Relaxed structures: amorphous Ge31Se50Te19

A learned potential made each cell by melting and quenching, and DFT then relaxed it at 0 K.

A cell of the glass, with its volume free (Ge31Se50Te19), relaxed in r2SCAN+rVV10:
100
Lattice="14.7214 0 0 0 14.7214 0 0 0 14.7214" pbc="T T T"
Ge 11.746 8.277 0.123
Se 4.248 5.047 0.449
Se 1.985 10.226 0.48
Se 10.624 10.376 0.607
Te 11.337 1.586 0.978
Se 13.795 12.854 1.051
Ge 13.404 5.16 1.318
Se 0.885 6.171 1.33
Se 7.428 6.795 1.366
Te 5.67 12.024 1.511
Te 7.214 1.678 1.681
Se 11.893 6.926 2.037
Ge 0.6 11.212 2.091
Ge 12.17 11.322 2.094
Ge 3.629 10.578 2.211
Te 9.368 14.538 2.337
Ge 6.517 8.274 3.012
Te 7.544 10.672 2.994
Te 2.421 1.602 3.111
Se 4.142 8.405 3.066
Se 13.691 9.819 3.085
Te 11.02 2.962 3.572
Te 13.538 4.038 3.673
Se 2.212 11.821 3.694
Se 10.868 12.454 3.757
Se 5.331 4.526 3.948
Se 6.393 0.783 3.961
Se 14.284 13.966 4.126
Te 9.346 5.207 4.216
Ge 4.61 2.287 4.39
Se 7.297 7.558 5.093
Ge 1.24 0.593 5.192
Te 1.92 5.689 5.208
Ge 12.343 13.508 5.438
Ge 7.556 9.995 5.867
Ge 4.22 4.834 6.038
Se 11.378 0.743 6.269
Se 10.71 5.715 6.26
Se 2.879 14.024 6.384
Te 0.204 2.46 6.632
Te 5.056 10.799 6.593
Se 4.221 2.549 6.742
Se 0.193 10.947 6.842
Se 9.024 12.847 6.994
Se 7.661 3.327 7.123
Se 11.287 9.857 7.202
Ge 12.716 11.736 7.153
Se 13.611 7.224 7.373
Ge 1.081 6.257 7.578
Se 5.064 6.304 7.676
Ge 9.532 4.512 7.977
Ge 0.024 9.082 8.321
Ge 10.208 14.645 8.28
Se 2.193 8.165 8.449
Ge 9.589 11.06 8.394
Ge 2.147 14.293 8.626
Te 14.492 0.673 8.657
Ge 6.566 4.745 8.696
Se 7.99 9.334 8.712
Ge 5.992 10.687 8.964
Se 11.188 3.306 9.198
Te 1.586 4.265 9.163
Te 12.306 13.13 9.403
Se 8.439 5.921 9.549
Se 1.922 12.194 9.716
Se 6.448 12.844 9.841
Se 3.561 0.633 10.242
Se 8.098 1.037 10.247
Se 4.617 9.291 10.311
Se 5.236 3.767 10.35
Se 14.128 9.958 10.436
Se 10.406 11.761 10.503
Ge 9.96 2.292 11.027
Se 13.374 5.933 10.99
Ge 0.956 5.479 11.34
Se 10.722 8.483 11.361
Ge 2.718 13.523 11.544
Ge 13.068 8.185 11.596
Se 12.026 1.225 11.666
Ge 6.736 2.452 11.684
Ge 5.96 8.898 12.207
Ge 6.418 12.427 12.194
Se 6.643 6.633 12.302
Se 2.244 7.2 12.368
Se 7.702 10.43 12.568
Se 1.344 3.734 12.926
Se 4.929 1.808 13.049
Te 8.739 3.519 12.981
Se 4.155 12.265 13.012
Te 0.853 14.55 13.039
Ge 13.747 12.561 13.165
Te 10.215 6.937 13.303
Te 11.427 14.21 13.437
Se 7.58 13.911 13.598
Se 13.824 8.705 13.799
Ge 2.162 5.58 14.139
Se 4.612 8.85 14.177
Se 12.591 3.766 14.381
Ge 5.675 6.768 14.477
Ge 5.55 0.109 14.716

A cell of the glass, with its volume free (Ge31Se50Te19), relaxed in r2SCAN+rVV10:
100
Lattice="14.5778 0 0 0 14.5778 0 0 0 14.5778" pbc="T T T"
Se 8.172 0.46 0.03
Ge 12.315 2.054 0.138
Se 1.238 8.353 0.126
Ge 9.901 13.471 0.332
Se 12.264 9.547 0.428
Ge 2.219 10.506 0.561
Se 13.263 5.868 0.781
Se 4.612 6.796 1.024
Ge 3.148 4.901 1.221
Se 4.349 2.848 1.341
Se 10.501 3.078 1.286
Ge 13.877 8.114 1.473
Se 14.369 2.192 1.585
Te 9.598 6.216 1.87
Te 8.389 8.671 2.069
Ge 10.669 9.909 2.162
Ge 14.248 4.552 2.486
Se 5.236 14.051 2.498
Te 10.061 12.405 2.688
Te 6.808 3.13 2.929
Se 2.576 10.677 2.882
Te 0.15 12.785 3.046
Se 1.818 5.2 3.226
Ge 13.772 0.582 3.441
Ge 11.206 2.948 3.577
Se 6.049 10.503 3.701
Ge 4.36 12.186 3.747
Te 14.148 8.522 4.001
Ge 2.572 0.274 4.101
Se 11.564 0.729 4.273
Ge 5.745 1.092 4.259
Te 11.425 8.571 4.27
Se 12.832 4.487 4.415
Te 8.977 2.968 4.986
Se 3.488 7.631 5.141
Se 0.543 1.375 5.244
Se 3.901 2.004 5.345
Te 13.61 12.162 5.464
Se 3.298 12.928 5.647
Se 7.238 14.32 5.62
Se 7.278 7.83 5.941
Ge 6.912 10.204 5.891
Se 8.977 11.359 5.885
Te 9.608 5.36 6.222
Se 1.428 4.549 6.595
Ge 5.09 8.037 6.869
Ge 2.402 6.683 7.03
Ge 13.958 14.451 6.963
Te 6.191 3.092 7.583
Se 5.24 10.344 7.551
Se 1.018 8.502 7.709
Se 10.926 13.932 7.727
Ge 6.913 0.622 7.829
Se 11.903 10.075 7.932
Ge 10.108 11.706 7.954
Se 1.431 13.737 8.195
Ge 8.439 4.21 8.282
Se 12.856 5.941 8.482
Se 4.29 6.534 8.502
Ge 0.153 4.454 8.597
Te 9.061 8.02 8.75
Ge 9.229 0.578 8.948
Se 5.29 13.796 8.885
Se 13.892 2.294 9.041
Se 10.187 2.751 9.034
Ge 14.566 7.301 9.466
Ge 1.224 0.931 9.693
Se 8.631 11.62 9.79
Te 7.586 6.041 9.923
Se 3.129 2.331 10.011
Se 1.351 5.543 10.339
Ge 12.168 9.845 10.309
Se 2.521 11.368 10.646
Ge 4.706 0.648 10.714
Se 6.108 9.898 11.077
Se 12.498 12.055 11.103
Se 14.106 8.809 11.202
Se 9.853 0.235 11.317
Te 10.212 8.466 11.289
Ge 10.2 12.448 11.404
Se 6.619 1.771 11.489
Se 0.416 0.062 11.774
Se 3.031 7.869 12.024
Ge 3.978 10.051 12.012
Te 11.479 5.309 12.201
Se 5.294 4.7 12.344
Ge 2.08 13.02 12.305
Te 12.969 2.992 12.39
Ge 7.483 14.138 12.385
Se 4.161 14.085 12.749
Te 9.21 3.833 12.791
Te 7.003 8.213 12.893
Ge 4.805 6.824 13.194
Ge 3.729 2.956 13.316
Se 9.498 11.559 13.492
Se 1.831 4.521 13.922
Se 0.885 12.287 14.232
Se 4.386 10.705 14.263
Se 12.124 14.269 14.34
Te 7.683 5.348 14.546

A cell of the glass, with its volume free (Ge31Se50Te19), relaxed in r2SCAN+rVV10:
100
Lattice="14.6821 0 0 0 14.6821 0 0 0 14.6821" pbc="T T T"
Te 7.998 6.32 0.174
Ge 13.25 5.264 0.396
Se 13.401 8.458 0.619
Se 1.796 0.171 0.763
Se 12.217 0.944 0.757
Se 3.391 4.048 0.893
Ge 9.153 4.061 0.946
Ge 3.479 8.484 0.86
Ge 3.621 1.671 1.123
Se 9.674 7.914 1.179
Ge 12.957 10.661 1.361
Se 10.715 11.298 1.61
Se 1.752 7.315 2.037
Se 5.388 13.167 2.035
Te 11.44 4.223 2.124
Se 5.284 9.211 2.236
Se 9.006 14.534 2.343
Se 2.105 11.303 2.463
Ge 0.64 0.554 2.898
Te 7.418 3.573 2.859
Te 0.236 3.172 3.037
Ge 4.386 11.274 3.043
Te 12.808 14.464 3.091
Ge 2.783 3.656 3.182
Ge 1.368 9.228 3.428
Se 4.061 1.646 3.47
Ge 7.286 13.365 3.469
Te 13.668 10.238 3.855
Ge 8.478 1.499 4.029
Se 8.039 11.137 3.983
Te 14.059 6.132 4.618
Se 3.607 5.033 4.905
Te 1.861 14.301 4.978
Se 6.949 0.146 5.309
Se 10.181 2.409 5.433
Se 4.425 11.67 5.393
Ge 1.768 6.399 5.531
Se 2.464 8.713 5.452
Ge 6.547 10.697 5.746
Te 13.933 13.436 5.76
Te 6.404 8.141 5.972
Te 10.64 13.029 6.021
Se 0.139 2.729 6.586
Te 11.679 9.529 6.713
Ge 10.369 0.617 7.056
Ge 13.621 7.218 7.12
Ge 14.012 0.677 7.562
Te 8.219 4.681 7.648
Se 11.938 5.598 7.732
Se 7.313 11.592 7.808
Se 1.599 6.131 7.934
Se 0.656 10.486 7.881
Se 4.833 8.457 7.981
Se 9.746 8.766 8.194
Ge 1.266 3.776 8.377
Se 8.443 0.823 8.487
Se 3.364 2.65 8.494
Se 12.019 1.277 8.672
Ge 13.148 10.259 8.78
Ge 5.605 10.501 9.045
Se 3.823 12.077 9.112
Se 0.941 14.478 9.097
Ge 11.121 7.157 9.314
Te 7.373 6.578 9.476
Te 9.237 2.983 9.576
Se 12.208 12.283 9.579
Ge 2.019 10.687 9.815
Se 13.115 8.272 10.139
Se 14.487 3.729 10.243
Se 2.855 8.505 10.318
Ge 14.173 13.226 10.521
Ge 3.849 2.68 10.811
Se 6.189 2.628 11.022
Te 9.546 6.148 11.163
Se 6.494 9.894 11.154
Se 6.771 13.952 11.503
Se 0.78 11.533 11.621
Se 2.872 0.791 11.901
Se 3.278 4.715 11.851
Se 13.705 0.228 12.117
Ge 0.932 4.659 12.147
Ge 6.307 11.825 12.525
Ge 2.525 8.098 12.649
Se 11.095 9.747 12.55
Se 0.465 6.918 12.751
Ge 4.845 14.529 12.762
Se 10.395 13.348 12.956
Se 11.851 5.957 13.141
Ge 6.425 3.418 13.383
Se 4.135 12.38 13.395
Te 8.952 2.478 13.578
Se 4.386 7.127 13.817
Te 14.455 3.16 13.912
Ge 12.524 13.87 13.911
Ge 10.013 11.278 13.991
Se 2.218 9.931 14.129
Ge 11.37 8.031 14.159
Se 5.691 1.155 14.639
Te 7.551 10.854 14.568
Se 14.084 12.203 14.622

A cell of the glass, with its volume free (Ge31Se50Te19), relaxed in r2SCAN+rVV10:
100
Lattice="14.7153 0 0 0 14.7153 0 0 0 14.7153" pbc="T T T"
Se 5.465 2.812 0.063
Se 11.466 4.547 0.206
Ge 3.584 4.269 0.29
Se 10.518 8.182 0.279
Se 7.479 5.839 0.379
Ge 9.247 13.762 0.706
Se 0.186 5.872 0.87
Te 10.597 1.273 1.065
Se 14.416 14.404 1.097
Ge 1.985 7.368 1.286
Ge 6.415 12.548 1.465
Te 2.219 2.494 1.613
Se 2.457 11.518 1.614
Se 4.017 6.156 1.763
Ge 0.695 12.765 2.521
Ge 0.617 4.269 2.563
Se 8.642 12.523 2.622
Se 5.678 10.049 2.865
Se 13.305 3.078 3.042
Se 1.283 8.805 3.106
Se 5.022 13.883 3.135
Te 13.485 11.245 3.4
Ge 4.076 11.771 3.405
Se 6.225 4.04 3.537
Se 12.597 7.041 3.558
Te 9.682 1.524 3.739
Te 11.993 13.65 3.688
Te 9.561 4.253 3.943
Ge 12.102 4.813 4.147
Se 1.379 14.384 4.146
Se 7.954 7.276 4.334
Ge 0.119 7.2 4.425
Se 1.27 5.168 4.675
Ge 6.181 5.869 5.095
Ge 5.136 9.352 5.099
Se 3.391 2.661 5.316
Ge 14.039 14.469 5.396
Se 4.23 7.167 5.452
Ge 5.733 2.867 5.586
Se 3.394 10.944 5.558
Te 10.157 12.738 5.604
Se 6.681 0.749 6.068
Se 14.323 1.953 6.259
Se 10.667 9.082 6.288
Ge 8.389 8.379 6.404
Te 0.395 8.292 6.767
Se 6.74 9.998 6.788
Te 12.209 4.828 6.896
Se 6.443 4.557 7.082
Te 2.709 13.943 7.078
Te 13.962 12.725 7.287
Ge 10.913 7.118 7.634
Te 2.869 3.445 7.693
Ge 1.34 1.347 7.815
Te 11.462 13.589 7.895
Ge 14.03 6.395 8.169
Se 8.633 6.841 8.216
Se 7.701 13.127 8.225
Ge 7.294 0.769 8.378
Se 8.991 2.356 8.945
Se 12.328 7.435 9.509
Se 3.603 13.61 9.466
Te 0.933 5.112 9.774
Se 0.364 1.103 9.96
Se 0.432 11.884 10.065
Se 5.838 1.202 10.201
Te 2.928 10.203 10.215
Se 8.559 10.08 10.365
Ge 7.979 12.373 10.48
Ge 1.57 13.918 10.656
Ge 7.536 2.758 10.814
Te 4.822 8.13 10.842
Te 11.641 3.866 10.886
Te 0.844 8.445 10.901
Se 6.295 4.74 11.312
Se 11.839 10.472 11.272
Se 9.627 13.858 11.335
Se 5.886 12.155 11.607
Ge 13.885 4.802 11.731
Te 9.587 6.384 11.742
Ge 6.585 9.88 11.742
Ge 14.166 10.48 11.776
Se 12.946 14.181 12.224
Ge 11.252 12.49 12.429
Se 13.584 6.977 12.796
Se 8.612 2.488 12.905
Se 2.959 5.182 12.947
Se 2.022 14.036 12.961
Se 14.544 3.089 13.156
Ge 12.05 2.679 13.354
Ge 6.983 4.138 13.538
Ge 11.385 6.448 13.619
Ge 4.421 7.18 13.648
Ge 14.58 13.342 13.712
Ge 8.517 7.61 13.812
Se 7.085 9.533 14.03
Se 14.463 11.021 14.076
Se 2.563 8.762 14.231
Se 7.15 14.233 14.517
Se 10.591 11.949 14.602

A cell of the glass, with its volume free (Ge31Se50Te19), relaxed in r2SCAN+rVV10:
100
Lattice="14.632 0 0 0 14.632 0 0 0 14.632" pbc="T T T"
Se 6.367 11.976 0.032
Se 1.529 3.095 0.516
Se 7.293 8.133 0.647
Ge 4.528 6.996 0.892
Te 11.354 4.514 1.237
Se 4.324 0.616 1.394
Ge 7.485 10.424 1.449
Ge 2.477 13.706 1.447
Te 8.099 1.501 1.583
Se 12.158 2.149 1.72
Se 1.773 6.622 1.695
Se 9.847 10.872 1.702
Te 5.334 4.437 1.811
Te 13.974 10.85 1.785
Ge 13.418 13.346 1.839
Ge 5.613 13.309 1.905
Ge 2.814 4.434 2.092
Ge 2.473 9.833 2.446
Se 0.631 0.149 2.452
Se 11.556 7.694 2.928
Se 3.611 12.1 2.937
Se 11.576 13.877 3.237
Te 7.803 13.954 3.21
Ge 10.126 9.477 3.611
Te 6.713 10.644 3.951
Ge 2.193 6.721 4.103
Te 4.242 8.355 4.06
Se 8.054 8.491 4.334
Se 2.238 4.338 4.427
Se 8.921 5.455 4.447
Ge 11.154 6.242 4.776
Se 12.703 4.461 4.904
Se 0.237 7.784 4.995
Ge 12.076 12.577 5.142
Se 14.372 12.001 5.345
Se 10.743 10.637 5.587
Se 5.582 0.822 5.688
Se 2.372 14.623 5.68
Se 9.082 2.038 5.821
Se 13.499 1.035 6.483
Ge 8.385 4.221 6.464
Se 3.056 11.132 6.499
Se 6.042 4.591 6.574
Ge 0.368 13.887 6.694
Se 11.515 7.241 6.896
Te 11.387 14.297 6.968
Ge 7.497 0.789 7.066
Se 8.334 13.148 7.116
Ge 12.642 5.172 7.2
Ge 3.888 0.727 7.35
Ge 0.782 7.536 7.282
Se 6.266 9.465 7.693
Te 3.261 7.049 7.792
Ge 3.923 9.52 8.018
Se 14.576 9.581 8.172
Se 0.066 5.505 8.302
Se 3.28 2.805 8.374
Se 11.519 3.535 8.544
Ge 5.538 3.482 8.63
Ge 2.775 12.284 8.583
Te 9.338 4.757 8.829
Se 0.633 13.253 8.968
Se 4.482 13.835 9.058
Se 6.927 1.612 9.222
Se 11.242 11.536 9.207
Ge 9.225 12.854 9.349
Se 8.984 8.447 9.372
Ge 7.111 9.799 9.871
Se 3.297 10.519 10.096
Se 5.855 5.246 10.171
Se 9.816 0.332 10.255
Ge 14.324 8.941 10.438
Ge 10.63 9.639 10.557
Se 12.225 7.865 10.652
Se 7.501 11.984 10.702
Te 12.263 14.482 10.864
Se 1.369 7.534 11.377
Se 1.283 4.049 11.557
Se 5.923 8.883 11.701
Se 0.037 10.852 11.921
Te 12.268 2.365 12.161
Te 9.074 6.133 12.252
Ge 5.437 4.525 12.455
Se 4.734 2.244 12.591
Te 0.805 0.431 12.837
Ge 2.397 2.457 12.833
Ge 7.933 8.384 12.953
Te 9.928 10.117 13.032
Se 3.991 6.245 13.152
Ge 1.085 9.026 13.249
Te 12.685 5.11 13.563
Te 2.281 12.866 13.621
Ge 0.869 5.24 13.721
Te 7.638 4.516 13.892
Ge 12.825 10.419 14.024
Se 9.143 0.569 14.115
Se 12.629 13.607 14.243
Ge 11.499 1.103 14.325
Te 3.312 9.74 14.401
Se 13.915 8.187 14.491

A cell of the glass, with its volume free (Ge31Se50Te19), relaxed in r2SCAN+rVV10:
100
Lattice="14.5229 0 0 0 14.5229 0 0 0 14.5229" pbc="T T T"
Se 9.804 10.845 0.238
Ge 0.667 11.428 0.632
Te 11.092 3.909 0.725
Se 2.909 10.637 0.841
Ge 1.329 4.442 1.035
Te 5.288 4.764 1.094
Se 8.094 1.002 1.165
Ge 12.874 1.922 1.197
Se 9.971 7.314 1.503
Te 1.524 0.267 1.878
Se 6.623 12.329 1.89
Se 2.958 5.77 2.084
Se 5.632 8.404 2.226
Ge 9.362 9.527 2.194
Ge 9.765 2.357 2.26
Se 13.979 7.575 2.731
Se 14.085 11.234 2.708
Se 14.44 3.547 2.787
Ge 7.043 10.197 2.841
Se 5.203 0.966 2.939
Ge 6.043 3.191 3.146
Se 11.532 1.113 3.156
Ge 11.626 7.536 3.213
Ge 0.759 13.058 3.628
Se 8.33 3.519 3.806
Ge 13.929 5.591 4.013
Te 6.717 6.893 4.023
Se 10.951 9.706 3.988
Se 2.922 12.361 4.331
Se 11.644 5.677 4.701
Se 2.735 8.518 4.721
Se 2.017 1.588 4.924
Te 8.622 13.927 4.899
Ge 4.378 1.464 5.103
Se 6.425 10.825 5.057
Se 4.95 3.776 5.181
Se 13.745 13.9 5.261
Se 0.996 5.203 5.747
Ge 2.309 10.616 5.773
Ge 6.529 8.612 5.957
Se 14.495 10.713 6.232
Ge 9.356 11.7 6.255
Ge 1.74 7.316 6.509
Se 5.366 14.34 6.509
Ge 0.802 0.472 6.647
Te 9.724 0.973 6.892
Te 8.284 4.973 6.999
Te 8.872 8.331 7.081
Se 11.603 12.486 7.283
Ge 4.787 8.623 7.726
Se 3.644 10.704 7.745
Te 7.59 2.409 7.782
Te 0.084 8.813 7.902
Se 3.493 6.659 8.008
Se 1.856 13.401 8.039
Te 14.031 2.099 8.23
Ge 3.872 0.099 8.32
Se 3.583 2.455 8.479
Te 11.883 6.177 8.674
Te 8.06 12.098 8.879
Se 11.047 3.803 9.094
Ge 8.018 9.494 9.227
Ge 10.633 12.573 9.377
Ge 1.582 2.434 9.796
Te 7.662 5.567 9.753
Se 5.788 8.965 9.865
Se 10.473 0.384 10.163
Se 4.995 13.659 10.176
Ge 9.952 6.727 10.364
Se 2.132 4.633 10.701
Se 14.339 7.797 11.043
Se 9.497 9.013 11.034
Se 13.667 13.108 11.132
Te 11.877 11.259 11.254
Se 1.637 0.703 11.415
Se 2.459 11.017 11.44
Ge 11.177 3.694 11.492
Ge 12.179 0.297 11.831
Ge 3.975 0.472 11.854
Te 8.743 2.598 11.946
Se 5.18 2.473 12.063
Se 13.154 2.487 12.125
Ge 0.97 6.103 12.262
Se 10.972 5.881 12.383
Ge 1.262 9.171 12.401
Te 6.621 6.35 12.518
Se 7.896 13.369 12.627
Ge 3.744 4.171 13.103
Se 2.783 7.442 13.052
Te 6.052 10.122 13.112
Ge 3.834 11.493 13.354
Ge 9.172 0.563 13.668
Se 14.013 9.857 13.842
Se 4.179 13.79 13.878
Te 7.932 4.551 14.044
Se 14.179 5.476 14.116
Se 11.395 14.355 14.06
Se 2.149 2.659 14.284
Ge 7.653 11.753 14.351
Se 0.4 13.65 14.376
